Relaxed surfaces of PBrF2Cl2H12C3 (P-1)

Miller indices refer to the conventional cell with roughly a = 18.4 Å, b = 5.6 Å, c = 5.6 Å, alpha = 87.9°, beta = 84.5°, gamma = 90.0°. A slab's termination, or an adsorbate's site, needn't be the most stable one. Unless it was free, the lattice is the bulk crystal's, which may come from another functional.

A (110) slab (6 Br, 18 C, 12 Cl, 12 F, 72 H and 6 P atoms), relaxed in r2SCAN+rVV10 with the first 76 atoms held:
126
Lattice="5.7997 0 0 0.9958 19.3287 0 0 0 31.0954" pbc="T T F"
H 5.695 6.28 11.41
H 4.371 7.434 11.391
H 4.009 4.366 11.48
H 2.7 5.543 11.457
C 1.41 15.81 11.47
H 0.943 3.28 11.637
C 4.659 6.434 11.722
P 3.753 19.32 11.678
H 1.683 14.814 11.811
H 2.141 16.529 11.832
H 5.974 10.666 11.904
H 6.228 16.071 11.862
F 4.315 17.969 12.286
F 1.444 0.042 12.56
Cl 6.198 9.573 12.587
H 4.638 6.433 12.814
Br 3.982 1.45 12.865
H 2.317 7.345 13.327
Br 2.972 12.328 13.276
Cl 0.757 4.205 13.554
F 5.511 13.736 13.581
F 3.635 15.138 13.856
H 0.98 3.112 14.238
H 5.809 16.577 14.309
H 1.723 17.035 14.28
H 6.267 18.293 14.331
C 2.296 7.344 14.419
H 6.011 10.497 14.505
P 4.197 13.787 14.464
H 1.259 7.497 14.732
H 4.255 8.235 14.684
H 2.946 9.411 14.662
C 6.541 17.296 14.672
H 2.583 6.344 14.75
H 3.793 3.986 15.008
C 3.221 8.407 14.995
H 1.418 14.444 15.336
Cl 1.122 1.311 15.423
Cl 5.873 11.078 15.672
H 6.572 17.274 15.76
C 3.774 3.982 16.101
H 3.201 8.403 16.087
H 4.411 6.046 16.345
H 4.049 2.979 16.434
H 2.74 4.155 16.411
H 5.735 4.893 16.363
C 1.449 14.422 16.424
H 0.983 1.892 16.59
P 3.793 17.932 16.632
C 4.699 5.046 16.676
H 1.723 13.426 16.765
H 6.267 14.684 16.816
H 2.181 15.141 16.786
H 6.014 9.278 16.858
F 4.355 16.581 17.24
Cl 0.438 8.185 17.541
F 2.479 17.982 17.514
Br 4.022 0.062 17.819
H 4.677 5.045 17.768
Br 3.012 10.94 18.23
H 2.357 5.957 18.281
Cl 0.796 2.817 18.508
F 5.551 12.348 18.535
F 3.675 13.75 18.809
H 1.02 1.724 19.192
H 1.763 15.647 19.234
H 5.849 15.189 19.263
H 6.307 16.905 19.285
C 2.335 5.956 19.373
P 4.237 12.399 19.417
H 6.051 9.11 19.459
H 4.295 6.847 19.638
H 2.985 8.023 19.615
C 6.58 15.909 19.626
H 2.623 4.956 19.704
H 1.299 6.109 19.686
Cl 5.631 11.444 7.381
H 4.655 12.29 7.518
H 2.331 9.332 8.281
Br 2.863 13.776 8.307
F 5.434 15.14 8.636
H 5.883 18.046 8.94
F 3.576 16.55 8.996
H 1.703 18.763 9.093
H 5.067 0.435 9.372
C 2.227 9.134 9.35
H 2.359 8.061 9.501
H 5.966 11.927 9.524
P 4.147 15.189 9.547
C 6.487 18.768 9.486
H 1.2 9.374 9.634
H 4.257 9.694 9.863
H 3.095 11.011 10.035
H 3.755 5.367 10.058
C 3.234 9.935 10.164
H 1.376 15.836 10.382
Cl 1.113 2.743 10.459
H 6.513 18.505 10.543
Cl 5.913 12.495 10.696
C 3.733 5.37 11.149
H 3.148 9.718 11.231
H 3.847 2.671 19.865
C 3.261 7.02 19.947
Cl 2.077 19.223 20.399
Cl 5.881 9.647 20.637
H 1.477 13.214 20.553
H 6.614 15.883 20.713
C 3.76 2.455 20.931
H 3.24 7.023 21.038
H 3.899 1.378 21.06
H 2.737 2.695 21.232
H 5.795 3.016 21.461
P 3.843 16.53 21.549
H 1.029 0.463 21.571
H 4.635 4.329 21.594
C 1.503 12.95 21.609
C 4.767 3.256 21.745
H 1.927 11.955 21.724
H 6.288 12.956 22.002
F 4.414 15.169 22.099
H 2.107 13.673 22.156
F 2.556 16.578 22.46
H 4.663 3.058 22.815
Br 5.127 17.943 22.789
H 2.34 0.1 23.577
Cl 1.363 0.945 23.715

A (-211) slab (6 Br, 18 C, 12 Cl, 12 F, 72 H and 6 P atoms), relaxed in r2SCAN+rVV10 with the first 42 atoms held:
126
Lattice="7.7228 0 0 1.7469 20.4054 0 0 0 23.5523" pbc="T T F"
H 5.092 16.427 10.474
F 2.779 5.506 10.698
H 2.749 1.223 10.913
H 8.577 13.555 10.947
H 8.561 16.092 10.861
H 1.134 1.954 11.003
P 4.316 5.348 11.045
H 6.914 14.146 10.981
F 5.477 1.58 11.053
H 7.702 5.067 11.087
H 3.644 13.14 11.09
H 3.671 10.61 11.177
H 2.015 11.215 11.204
Cl 0.931 7.976 11.327
C 2.071 1.802 11.537
H 7.906 9.031 11.542
C 7.86 14.138 11.529
Br 4.73 7.485 11.592
Cl 4.623 15.988 11.614
H 2.514 2.77 11.763
H 7.066 3.565 11.789
C 2.954 11.192 11.763
C 8.372 15.548 11.79
Cl 6.703 10.753 11.938
C 7.508 4.533 12.015
C 3.466 12.602 12.023
H 3.42 17.709 12.01
Br 6.596 19.256 11.96
Cl 2.673 18.764 12.225
H 1.589 15.526 12.349
H 7.656 16.13 12.375
P 5.263 0.987 12.507
H 1.877 1.268 12.465
H 0.722 4.381 12.549
F 4.102 4.755 12.499
H 7.683 13.6 12.462
H 6.83 5.112 12.639
H 4.412 12.594 12.571
H 2.75 13.186 12.605
H 2.765 10.648 12.692
F 6.8 0.829 12.854
H 6.235 10.313 13.078
H 7.525 19.764 6.974
H 5.459 1.11 7.057
F 6.192 3.789 7.055
H 5.865 20.358 7.171
H 4.026 12.237 7.331
C 5.16 0.131 7.428
P 7.715 3.617 7.438
H 3.403 3.389 7.493
H 3.549 14.71 7.548
F 0.713 0.186 7.641
H 7.29 11.453 7.58
H 5.409 9.781 7.714
Cl 4.462 6.377 7.804
Cl 7.919 14.558 7.775
H 2.373 12.459 7.893
H 3.659 7.374 8.001
H 6.943 8.981 8.032
Br 8.142 5.702 8.112
C 3.421 12.617 8.156
H 2.8 1.896 8.255
C 3.241 2.874 8.438
Cl 2.34 9.177 8.353
C 6.25 9.736 8.409
C 3.727 14.084 8.426
H 1.314 14.711 8.395
H 6.743 16.415 8.419
Br 2.002 17.786 8.395
H 5.265 0.102 8.512
C 6.923 11.094 8.544
Cl 5.837 17.316 8.642
H 4.771 14.226 8.716
F 7.477 2.931 8.845
H 4.196 2.745 8.945
H 6.235 11.848 8.937
H 3.634 11.996 9.027
H 2.578 3.467 9.066
P 2.368 19.91 9.064
H 7.786 11.056 9.215
H 3.132 14.483 9.258
F 3.926 19.782 9.297
H 5.859 9.378 9.363
H 1.857 8.731 9.478
H 1.747 18.01 14.074
H 5.467 17.363 14.189
F 7.4 6.959 14.255
H 8.194 12.258 14.294
H 3.541 15.684 14.337
H 7.002 2.868 14.486
P 1.235 6.83 14.489
H 7.693 14.744 14.525
H 5.384 3.59 14.607
H 5.091 14.893 14.615
F 2.103 3.404 14.707
H 6.555 12.514 14.836
Cl 5.49 9.424 14.91
H 4.314 6.232 15.04
C 4.403 15.646 15.008
C 6.339 3.461 15.115
H 4.583 10.326 15.133
C 7.6 12.656 15.126
C 5.077 17.004 15.144
Br 1.602 8.954 15.158
H 2.29 12.03 15.157
Cl 8.987 17.564 15.199
H 6.779 4.439 15.297
Br 1.437 0.633 15.44
C 7.905 14.123 15.396
H 4.383 17.759 15.52
H 7.667 19.366 15.551
H 1.23 14.281 15.659
Cl 6.864 20.364 15.748
Cl 3.408 12.183 15.778
H 5.917 16.959 15.839
F 1.144 6.149 15.912
H 7.777 12.03 16.004
H 4.036 15.288 15.972
P 1.864 2.718 16.115
H 6.177 2.946 16.059
C 4.419 6.204 16.125
H 7.3 14.503 16.221
H 5.461 6.383 16.381
F 3.387 2.546 16.497
H 4.12 5.225 16.495
H 3.801 6.977 16.578
